Relaxed surfaces of HfAlTe3 (R-3)

Miller indices refer to the conventional cell with roughly a = 7.2 Å, c = 21.5 Å. A slab's termination, or an adsorbate's site, needn't be the most stable one. Unless it was free, the lattice is the bulk crystal's, which may come from another functional.

A (0001) slab (4 Al, 4 Hf and 12 Te atoms), relaxed in r2SCAN:
20
Lattice="7.2131 0 0 -3.6065 6.2467 0 0 0 25.7305" pbc="T T F"
Te 2.591 0.003 7.497
Te 5.915 2.242 7.497
Te 2.313 4.002 7.497
Al 0 0 8.07
Hf 3.607 2.082 9.286
Hf 0 4.164 9.273
Al 0 0 10.521
Te 1.296 2.251 11.064
Te -2.305 3.998 11.064
Te 1.009 6.244 11.064
Te 2.305 0.166 14.666
Te 5.917 1.913 14.666
Te 2.598 4.167 14.666
Al 0 4.164 15.21
Hf 3.607 2.082 16.444
Hf 0 0 16.457
Al 0 4.164 17.661
Te 4.9 0.163 18.233
Te 1.298 1.922 18.233
Te 4.622 4.162 18.233

A (01-15) slab (6 Al, 6 Hf and 18 Te atoms), relaxed in r2SCAN:
30
Lattice="7.2131 0 0 3.6065 12.6382 0 0 0 25.0259" pbc="T T F"
Te 1.296 1.881 6.59
Te 9.759 11.074 7.485
Hf 6.675 1.053 8.364
Al 2.841 1.044 8.548
Te 5.921 9.303 8.746
Te 4.688 2.871 8.901
Al 7.509 11.407 8.905
Te 2.339 7.793 9.731
Hf 3.553 10.359 10.159
Te 1.014 0.536 10.566
Te 6.254 5.978 11.062
Hf 7.196 8.732 11.266
Al 3.678 6.321 11.521
Te 8.405 11.354 11.462
Te 2.322 4.176 12.353
Te 4.891 9.902 12.673
Al 3.535 7.757 13.505
Te 6.022 2.724 13.564
Hf 7.23 5.346 13.76
Te 8.172 8.1 13.964
Te 2.592 0.903 14.46
Hf 3.66 3.718 14.867
Te 4.874 6.284 15.295
Al 6.917 2.671 16.121
Te 9.738 11.207 16.125
Te 8.506 4.775 16.28
Al 0.766 0.396 16.478
Hf 4.145 0.386 16.662
Te 4.668 3.003 17.541
Te 5.918 12.197 18.436
